Relaxed surfaces of Ni3Si3GeGa2 (P3m1)

Miller indices refer to the conventional cell with roughly a = 3.9 Å, c = 9.6 Å. A slab's termination, or an adsorbate's site, needn't be the most stable one. Unless it was free, the lattice is the bulk crystal's, which may come from another functional.

A (0001) slab (2 Ga, 1 Ge, 3 Ni and 3 Si atoms), relaxed in RPBE with the first 5 atoms held:
9
Lattice="3.9567 0 0 -1.9784 3.4266 0 0 0 22.0979" pbc="T T F"
Ge 0 0 5.755
Ni 1.978 1.142 6.554
Si 0 2.284 7.398
Ga 1.978 1.142 8.98
Ni 0 2.284 9.846
Ga 0 0 10.73
Si 0 2.284 12.312
Ni 0 0 13.162
Si 1.978 1.142 13.778

A (0001) slab (2 Ga, 1 Ge, 3 Ni and 3 Si atoms), relaxed in RPBE with the first 5 atoms held:
9
Lattice="3.9567 0 0 -1.9784 3.4266 0 0 0 22.0979" pbc="T T F"
Si 1.978 1.142 5.858
Ni 0 0 6.473
Si 0 2.284 7.314
Ga 0 0 8.923
Ni 0 2.284 9.752
Ga 1.978 1.142 10.641
Si 0 2.284 12.209
Ni 1.978 1.142 13.058
Ge 0 0 13.85

A (0001) slab with H added as an adsorbate (6 Ga, 3 Ge, 1 H, 9 Ni and 9 Si atoms), relaxed in RPBE with the first 15 atoms held:
28
Lattice="0 6.8533 0 -5.9351 3.4266 0 0 0 22.0979" pbc="T T F"
Ge 0 0 5.755
Ge -1.978 3.427 5.755
Ge -3.957 6.853 5.755
Ni -1.978 1.142 6.554
Ni -3.957 4.569 6.554
Ni 0 4.569 6.554
Si -3.957 2.284 7.398
Si 0 2.284 7.398
Si -1.978 5.711 7.398
Ga -1.978 1.142 8.98
Ga -3.957 4.569 8.98
Ga 0 4.569 8.98
Ni -3.957 2.284 9.846
Ni 0 2.284 9.846
Ni -1.978 5.711 9.846
Ga -5.933 3.428 10.649
Ga -1.981 3.428 10.649
Ga -3.957 6.85 10.649
Si -3.957 2.29 12.306
Si -5.931 5.708 12.306
Si -1.983 5.708 12.306
Ni -1.962 3.417 13.071
Ni -0.017 6.844 13.071
Ni -3.957 6.872 13.071
Si -3.957 4.569 13.62
Si -1.978 1.142 13.679
Si 0 4.569 13.679
H -3.957 4.569 15.126

A (0001) slab with H added as an adsorbate (6 Ga, 3 Ge, 1 H, 9 Ni and 9 Si atoms), relaxed in RPBE with the first 15 atoms held:
28
Lattice="0 6.8533 0 -5.9351 3.4266 0 0 0 22.0979" pbc="T T F"
Ge 0 0 5.755
Ge -1.978 3.427 5.755
Ge -3.957 6.853 5.755
Ni -1.978 1.142 6.554
Ni -3.957 4.569 6.554
Ni 0 4.569 6.554
Si -3.957 2.284 7.398
Si 0 2.284 7.398
Si -1.978 5.711 7.398
Ga -1.978 1.142 8.98
Ga -3.957 4.569 8.98
Ga 0 4.569 8.98
Ni -3.957 2.284 9.846
Ni 0 2.284 9.846
Ni -1.978 5.711 9.846
Ga -0.006 0.004 10.701
Ga -1.974 3.429 10.689
Ga -3.956 6.848 10.689
Si -3.996 2.307 12.28
Si -5.92 5.699 12.269
Si -1.96 5.704 12.269
Ni -1.959 3.406 13.143
Ni -3.929 6.847 13.143
Ni -5.916 3.416 13.221
Si -1.991 1.15 13.677
Si -3.908 4.572 13.704
Si -5.914 7.952 13.704
H -0.804 0.464 14.598

A (0001) slab with CO added as an adsorbate (1 C, 6 Ga, 3 Ge, 9 Ni, 1 O and 9 Si atoms), relaxed in RPBE with the first 15 atoms held:
29
Lattice="0 6.8533 0 -5.9351 3.4266 0 0 0 22.0979" pbc="T T F"
Si -1.978 1.142 5.858
Si -3.957 4.569 5.858
Si 0 4.569 5.858
Ni 0 0 6.473
Ni -1.978 3.427 6.473
Ni -3.957 6.853 6.473
Si -3.957 2.284 7.314
Si 0 2.284 7.314
Si -1.978 5.711 7.314
Ga 0 0 8.923
Ga -1.978 3.427 8.923
Ga -3.957 6.853 8.923
Ni -3.957 2.284 9.752
Ni 0 2.284 9.752
Ni -1.978 5.711 9.752
Ga -3.957 4.569 10.622
Ga 0 4.569 10.622
Ga -1.978 1.142 10.731
Si -3.91 2.257 12.195
Si -0.047 2.257 12.195
Si -1.978 5.766 12.195
Ni -3.957 4.569 12.99
Ni -5.934 7.995 12.991
Ni -1.978 1.142 13.309
Ge -1.978 3.604 13.893
Ge -4.109 6.764 13.894
Ge -5.782 10.191 13.894
C -1.978 1.142 15.118
O -1.978 1.143 16.283

A (0001) slab with CO added as an adsorbate (1 C, 6 Ga, 3 Ge, 9 Ni, 1 O and 9 Si atoms), relaxed in RPBE with the first 15 atoms held:
29
Lattice="0 6.8533 0 -5.9351 3.4266 0 0 0 22.0979" pbc="T T F"
Ge 0 0 5.755
Ge -1.978 3.427 5.755
Ge -3.957 6.853 5.755
Ni -1.978 1.142 6.554
Ni -3.957 4.569 6.554
Ni 0 4.569 6.554
Si -3.957 2.284 7.398
Si 0 2.284 7.398
Si -1.978 5.711 7.398
Ga -1.978 1.142 8.98
Ga -3.957 4.569 8.98
Ga 0 4.569 8.98
Ni -3.957 2.284 9.846
Ni 0 2.284 9.846
Ni -1.978 5.711 9.846
Ga -1.978 3.427 10.633
Ga -3.957 6.853 10.633
Ga 0 0 10.671
Si 0 2.237 12.239
Si -1.938 5.734 12.239
Si -3.997 9.16 12.239
Ni -1.979 3.426 13.115
Ni -3.957 6.852 13.115
Ni 0 6.852 13.397
Si 0 4.468 13.661
Si -3.871 4.618 13.66
Si -2.065 8.044 13.66
C 0 0.001 15.187
O 0 0.002 16.346

A (0001) slab with CO added as an adsorbate (1 C, 6 Ga, 3 Ge, 9 Ni, 1 O and 9 Si atoms), relaxed in RPBE with the first 15 atoms held:
29
Lattice="0 6.8533 0 -5.9351 3.4266 0 0 0 22.0979" pbc="T T F"
Ge 0 0 5.755
Ge -1.978 3.427 5.755
Ge -3.957 6.853 5.755
Ni -1.978 1.142 6.554
Ni -3.957 4.569 6.554
Ni 0 4.569 6.554
Si -3.957 2.284 7.398
Si 0 2.284 7.398
Si -1.978 5.711 7.398
Ga -1.978 1.142 8.98
Ga -3.957 4.569 8.98
Ga 0 4.569 8.98
Ni -3.957 2.284 9.846
Ni 0 2.284 9.846
Ni -1.978 5.711 9.846
Ga -1.975 3.426 10.634
Ga -3.955 6.85 10.634
Ga -0.008 0.005 10.662
Si 0.001 2.252 12.248
Si -1.95 5.724 12.248
Si -4.01 9.167 12.24
Ni -1.96 3.423 13.103
Ni -3.946 6.836 13.104
Ni -5.909 10.264 13.29
Si -2.057 8.038 13.648
Si -3.895 4.572 13.668
Si -5.908 7.938 13.669
C -0.744 0.439 14.987
O -0.601 0.372 16.154
